Relaxed structures: Fm-3m Ag(111) on Pnma YAlO3(110)

6 cells of Ag(111) on 1 of YAlO3(110), with [1-21] along [001]; the film is strained by +4.8% and +3.4% in the plane and −3.1% along its normal. The learned potential PET-MAD placed the film on the substrate, for up to three pairs of terminations. DFT then relaxed up to 6 Å on each side of the interface, with the rest of the substrate held and the rest of the film rigid, and the same atoms of each slab alone.

The interface (30 Ag, 18 Al, 54 O and 18 Y atoms), relaxed in r2SCAN+rVV10:
120
Lattice="5.168 0 0 0 9.0734 0 0 0 44.8" pbc="T T F"
O 2.146 6.541 7.11
O 4.183 4.306 7.348
Y 0.045 6.351 7.32
O 4.309 8.33 7.326
Al 2.788 7.779 8.203
Al 0.048 3.441 8.425
O 1.379 2.341 8.667
Y 0.005 0.426 8.992
Y 2.775 4.698 9.23
O 0.608 4.949 9.196
O 2.961 0.229 9.312
O 3.736 6.667 9.305
O 1.109 7.567 9.27
O 4.057 2.684 9.554
Al 2.515 1.803 10.232
Al 0.07 6.343 10.357
O 1.034 0.924 11.006
O 2.125 3.394 11.175
Y 2.522 8.016 11.182
O 4.142 5.136 11.372
O 1.532 6.013 11.451
O 4.735 7.771 11.492
Y 5.091 3.11 11.64
O 3.626 1.167 11.746
Al 2.582 4.793 12.405
Al 5.161 0.245 12.456
O 1.518 8.413 13.161
Y 0.061 6.433 13.311
O 0.429 1.8 13.445
O 3.65 3.608 13.533
O 1.066 4.398 13.538
O 3.013 6.207 13.626
Y 2.645 1.573 13.76
O 4.102 8.667 13.91
Al 0 3.227 14.612
Al 2.584 7.763 14.612
O 1.066 6.86 15.314
Y 2.523 4.88 15.464
O 2.155 0.247 15.598
O 4.102 2.055 15.685
O 1.518 2.846 15.69
O 4.739 4.654 15.778
Y 5.107 0.02 15.912
O 3.65 7.114 16.062
Al 2.584 1.674 16.764
Al 0 6.211 16.764
O 1.518 5.307 17.466
Y 0.061 3.328 17.616
O 3.65 0.502 17.838
O 1.066 1.293 17.843
O 0.429 7.768 17.75
O 3.013 3.101 17.931
Y 2.645 7.541 18.065
O 4.102 5.562 18.215
Al 0 0.121 18.917
Al 2.584 4.658 18.917
O 1.066 3.755 19.619
Y 2.523 1.775 19.769
O 2.155 6.215 19.903
O 4.102 8.023 19.99
O 1.518 8.814 19.995
O 4.739 1.548 20.083
Y 5.107 5.989 20.217
O 3.65 4.009 20.367
Al 0.007 3.102 21.073
Al 2.582 7.632 21.115
O 1.543 2.188 21.785
Y 0.073 0.237 21.897
O 0.425 4.65 22.034
O 3.632 6.416 22.098
O 1.024 7.287 22.142
Y 2.639 4.403 22.335
O 3.032 9.034 22.343
O 4.144 2.429 22.539
Al 5.11 6.08 23.163
Al 2.655 1.546 23.297
O 1.115 0.684 23.985
O 2.201 3.121 24.213
O 1.448 5.746 24.182
O 4.07 4.835 24.271
O 4.602 7.494 24.321
Y 2.425 7.725 24.289
Y 5.16 2.895 24.574
O 3.781 0.983 24.832
Al 5.136 8.998 25.127
Al 2.408 4.653 25.28
O 0.924 4.121 26.208
Y 5.151 6.102 26.185
O 1.051 8.125 26.159
O 2.989 5.996 26.301
Ag 3.341 0.042 28.571
Ag 0.72 1.503 28.564
Ag 3.333 2.948 28.579
Ag 3.251 6.054 28.647
Ag 0.721 4.422 28.658
Ag 0.721 7.658 28.679
Ag 1.602 0.024 30.884
Ag 4.185 1.5 30.872
Ag 1.595 2.988 30.879
Ag 4.122 4.519 30.854
Ag 1.521 6.034 30.861
Ag 4.117 7.555 30.86
Ag 2.421 1.502 33.134
Ag 5.005 3.014 33.134
Ag 2.421 4.526 33.134
Ag 5.005 6.038 33.134
Ag 2.421 7.551 33.134
Ag 5.005 9.063 33.134
Ag 0.692 1.499 35.409
Ag 3.276 3.011 35.409
Ag 0.692 4.523 35.409
Ag 3.276 6.036 35.409
Ag 0.692 7.548 35.409
Ag 3.276 9.06 35.409
Ag 4.131 1.501 37.683
Ag 1.547 3.014 37.683
Ag 4.131 4.526 37.683
Ag 1.547 6.038 37.683
Ag 4.131 7.55 37.683
Ag 1.547 9.063 37.683

The slab of Pnma YAlO3(110) alone (18 Al, 54 O and 18 Y atoms), relaxed in r2SCAN+rVV10:
90
Lattice="5.168 0 0 0 9.0734 0 0 0 33.6" pbc="T T F"
O 2.146 6.541 7.143
O 4.183 4.306 7.38
Y 0.045 6.351 7.353
O 4.309 8.33 7.359
Al 2.788 7.779 8.236
Al 0.048 3.441 8.458
O 1.379 2.341 8.7
Y 0.005 0.426 9.025
O 0.608 4.949 9.229
O 2.961 0.229 9.345
Y 2.775 4.698 9.263
O 3.736 6.667 9.338
O 1.109 7.567 9.303
O 4.057 2.684 9.587
Al 2.515 1.803 10.265
Al 0.07 6.343 10.39
O 1.034 0.924 11.039
O 2.125 3.394 11.208
Y 2.522 8.016 11.215
O 4.142 5.136 11.405
O 1.532 6.013 11.484
O 4.735 7.771 11.524
Y 5.091 3.11 11.673
O 3.626 1.167 11.779
Al 2.582 4.793 12.438
Al 5.161 0.245 12.489
O 1.518 8.413 13.194
Y 0.061 6.433 13.344
O 0.429 1.8 13.478
O 3.65 3.608 13.566
O 1.066 4.398 13.571
O 3.013 6.207 13.659
Y 2.645 1.573 13.793
O 4.102 8.667 13.943
Al 0 3.227 14.645
Al 2.584 7.763 14.645
O 1.066 6.86 15.347
Y 2.523 4.88 15.497
O 2.155 0.247 15.631
O 4.102 2.055 15.718
O 1.518 2.846 15.723
O 4.739 4.654 15.811
Y 5.107 0.02 15.945
O 3.65 7.114 16.095
Al 2.584 1.674 16.797
Al 0 6.211 16.797
O 1.518 5.307 17.499
Y 0.061 3.328 17.649
O 0.429 7.768 17.783
O 3.65 0.502 17.871
O 1.066 1.293 17.876
O 3.013 3.101 17.964
Y 2.645 7.541 18.098
O 4.102 5.562 18.248
Al 0 0.121 18.95
Al 2.584 4.658 18.95
O 1.066 3.755 19.652
Y 2.523 1.775 19.802
O 2.155 6.215 19.936
O 4.102 8.023 20.023
O 1.518 8.814 20.028
O 4.739 1.548 20.116
Y 5.107 5.989 20.25
O 3.65 4.009 20.4
Al 0.006 3.102 21.103
Al 2.584 7.628 21.151
O 1.537 2.184 21.822
Y 0.073 0.235 21.918
O 0.428 4.644 22.078
O 3.637 6.411 22.114
O 1.028 7.284 22.189
Y 2.643 4.404 22.377
O 3.038 9.028 22.384
O 4.131 2.42 22.555
Al 5.096 6.074 23.207
Al 2.655 1.542 23.331
O 1.116 0.665 24.009
O 1.432 5.751 24.249
O 2.212 3.116 24.253
O 4.052 4.85 24.283
Y 2.396 7.722 24.324
O 4.561 7.473 24.357
Y 5.162 2.918 24.564
O 3.796 0.999 24.887
Al 5.126 8.975 25.13
Al 2.379 4.643 25.352
O 0.856 4.096 26.221
O 0.985 8.107 26.203
Y 5.128 6.071 26.257
O 3.025 5.877 26.443

The strained slab of Fm-3m Ag(111) alone (30 Ag atoms), relaxed in r2SCAN+rVV10:
30
Lattice="5.168 0 0 0 9.0734 0 0 0 22.4" pbc="T T F"
Ag 0.73 1.498 6.655
Ag 3.317 3.011 6.657
Ag 0.731 4.523 6.658
Ag 3.315 6.035 6.658
Ag 0.731 7.546 6.658
Ag 3.309 9.06 6.656
Ag 4.161 1.498 8.924
Ag 1.579 3.011 8.925
Ag 4.162 4.521 8.927
Ag 1.579 6.034 8.927
Ag 4.163 7.548 8.925
Ag 1.577 9.06 8.925
Ag 2.425 1.498 11.196
Ag 5.009 3.01 11.196
Ag 2.425 4.523 11.196
Ag 5.009 6.035 11.196
Ag 2.425 7.547 11.196
Ag 5.009 9.059 11.196
Ag 0.696 1.496 13.471
Ag 3.281 3.008 13.471
Ag 0.696 4.52 13.471
Ag 3.281 6.032 13.471
Ag 0.696 7.545 13.471
Ag 3.281 9.057 13.471
Ag 4.135 1.498 15.745
Ag 1.551 3.01 15.745
Ag 4.135 4.522 15.745
Ag 1.551 6.035 15.745
Ag 4.135 7.547 15.745
Ag 1.551 9.059 15.745

The interface (30 Ag, 18 Al, 54 O and 18 Y atoms), relaxed in r2SCAN+rVV10:
120
Lattice="5.168 0 0 0 9.0734 0 0 0 44.8" pbc="T T F"
O 2.383 8.734 6.851
Y 2.731 1.771 7.065
O 4.943 1.735 7.24
O 3.487 3.882 7.473
Al 5.025 3.294 8.256
Al 2.568 7.864 8.301
O 1.556 2.393 8.866
Y 0.11 0.488 9.072
O 0.455 4.808 9.064
O 3.579 6.697 9.147
O 1.068 7.543 9.203
O 3.066 0.243 9.321
Y 2.64 4.615 9.354
O 4.135 2.613 9.704
Al 5.162 6.291 10.126
Al 2.603 1.785 10.372
O 1.098 0.877 11.023
Y 2.532 7.928 11.195
O 2.157 3.34 11.293
O 4.089 5.165 11.315
O 1.492 5.938 11.348
O 4.741 7.755 11.42
Y 5.124 3.164 11.623
O 3.651 1.126 11.781
Al 5.166 0.235 12.439
Al 2.584 4.784 12.404
O 1.518 8.413 13.139
Y 0.061 6.433 13.29
O 0.429 1.8 13.424
O 3.65 3.608 13.511
O 1.066 4.398 13.516
O 3.013 6.207 13.604
Y 2.645 1.573 13.738
O 4.102 8.667 13.888
Al 0 3.227 14.59
Al 2.584 7.763 14.59
O 1.066 6.86 15.292
Y 2.523 4.88 15.442
O 2.155 0.247 15.576
O 4.102 2.055 15.664
O 1.518 2.846 15.669
O 4.739 4.654 15.757
Y 5.107 0.02 15.89
O 3.65 7.114 16.041
Al 2.584 1.674 16.742
Al 0 6.211 16.742
O 1.518 5.307 17.445
Y 0.061 3.328 17.595
O 0.429 7.768 17.729
O 3.65 0.502 17.816
O 1.066 1.293 17.821
O 3.013 3.101 17.909
Y 2.645 7.541 18.043
O 4.102 5.562 18.193
Al 0 0.121 18.895
Al 2.584 4.658 18.895
O 1.066 3.755 19.597
Y 2.523 1.775 19.747
O 2.155 6.215 19.881
O 4.102 8.023 19.969
O 1.518 8.814 19.974
O 4.739 1.548 20.061
Y 5.107 5.989 20.195
O 3.65 4.009 20.346
Al 0.001 3.11 21.043
Al 2.585 7.64 21.076
O 1.514 2.227 21.713
Y 0.041 0.18 21.868
O 0.42 4.662 22.074
O 3.679 6.487 22.131
O 3.005 0.011 22.19
O 1.083 7.253 22.169
Y 2.63 4.5 22.278
O 4.073 2.462 22.461
Al 2.573 1.566 23.117
Al 5.166 6.14 23.356
O 1.044 0.741 23.79
Y 2.513 7.816 24.137
O 2.128 3.12 24.152
O 4.101 4.895 24.278
O 1.576 5.729 24.341
Y 5.09 2.881 24.387
O 4.701 7.625 24.396
O 3.626 0.934 24.628
Al 0.106 0.075 25.227
Al 2.606 4.575 25.167
O 1.608 8.519 26.017
O 0.254 1.686 26.212
Y 2.454 1.519 26.465
O 2.792 3.709 26.618
Ag 0.68 8.164 28.71
Ag 3.2 3.728 28.849
Ag 3.266 6.694 28.829
Ag 0.488 2.083 28.879
Ag 0.624 5.216 28.855
Ag 3.255 0.508 29.065
Ag 1.4 0.602 31.121
Ag 3.989 2.185 31.143
Ag 1.428 3.632 31.085
Ag 4.04 5.135 31.11
Ag 1.504 6.669 31.089
Ag 4.119 8.09 31.163
Ag 4.898 0.596 33.387
Ag 2.314 2.108 33.387
Ag 4.898 3.62 33.387
Ag 2.314 5.132 33.387
Ag 4.898 6.645 33.387
Ag 2.314 8.157 33.387
Ag 3.169 0.593 35.662
Ag 0.585 2.105 35.662
Ag 3.169 3.618 35.662
Ag 0.585 5.13 35.662
Ag 3.169 6.642 35.662
Ag 0.585 8.154 35.662
Ag 1.44 0.596 37.935
Ag 4.024 2.108 37.935
Ag 1.44 3.62 37.935
Ag 4.024 5.132 37.935
Ag 1.44 6.644 37.935
Ag 4.024 8.157 37.935

The slab of Pnma YAlO3(110) alone (18 Al, 54 O and 18 Y atoms), relaxed in r2SCAN+rVV10:
90
Lattice="5.168 0 0 0 9.0734 0 0 0 33.6" pbc="T T F"
O 2.383 8.734 6.909
Y 2.731 1.771 7.123
O 4.943 1.735 7.298
O 3.487 3.882 7.531
Al 5.025 3.294 8.314
Al 2.568 7.864 8.358
O 1.556 2.393 8.923
Y 0.11 0.488 9.13
O 0.455 4.808 9.121
O 3.579 6.697 9.205
O 1.068 7.543 9.26
O 3.066 0.243 9.379
Y 2.64 4.615 9.412
O 4.135 2.613 9.761
Al 5.162 6.291 10.184
Al 2.603 1.785 10.43
O 1.098 0.877 11.08
Y 2.532 7.928 11.253
O 2.157 3.34 11.351
O 4.089 5.165 11.372
O 1.492 5.938 11.405
O 4.741 7.755 11.477
Y 5.124 3.164 11.681
O 3.651 1.126 11.838
Al 5.166 0.235 12.497
Al 2.584 4.784 12.462
O 1.518 8.413 13.197
Y 0.061 6.433 13.347
O 0.429 1.8 13.481
O 3.65 3.608 13.569
O 1.066 4.398 13.574
O 3.013 6.207 13.662
Y 2.645 1.573 13.796
O 4.102 8.667 13.946
Al 0 3.227 14.648
Al 2.584 7.763 14.648
O 1.066 6.86 15.35
Y 2.523 4.88 15.5
O 2.155 0.247 15.634
O 4.102 2.055 15.721
O 1.518 2.846 15.726
O 4.739 4.654 15.814
Y 5.107 0.02 15.948
O 3.65 7.114 16.098
Al 2.584 1.674 16.8
Al 0 6.211 16.8
O 1.518 5.307 17.502
Y 0.061 3.328 17.652
O 0.429 7.768 17.786
O 3.65 0.502 17.874
O 1.066 1.293 17.879
O 3.013 3.101 17.967
Y 2.645 7.541 18.101
O 4.102 5.562 18.251
Al 0 0.121 18.953
Al 2.584 4.658 18.953
O 1.066 3.755 19.655
Y 2.523 1.775 19.805
O 2.155 6.215 19.939
O 4.102 8.023 20.026
O 1.518 8.814 20.032
O 4.739 1.548 20.119
Y 5.107 5.989 20.253
O 3.65 4.009 20.403
Al 0.001 3.112 21.103
Al 2.585 7.638 21.135
O 1.512 2.224 21.766
Y 0.042 0.179 21.919
O 0.424 4.665 22.128
O 3.008 0.01 22.246
O 3.681 6.487 22.195
O 1.082 7.253 22.229
Y 2.632 4.496 22.346
O 4.068 2.47 22.523
Al 2.565 1.563 23.168
Al 0.005 6.128 23.418
O 1.036 0.737 23.841
O 2.1 3.099 24.22
Y 2.529 7.808 24.19
O 4.093 4.88 24.334
O 1.581 5.717 24.401
Y 5.061 2.861 24.471
O 4.714 7.615 24.479
O 3.616 0.949 24.678
Al 2.6 4.552 25.242
Al 0.143 0.058 25.284
O 1.674 8.54 26.06
O 0.23 1.619 26.298
Y 2.441 1.569 26.485
O 2.803 3.671 26.679
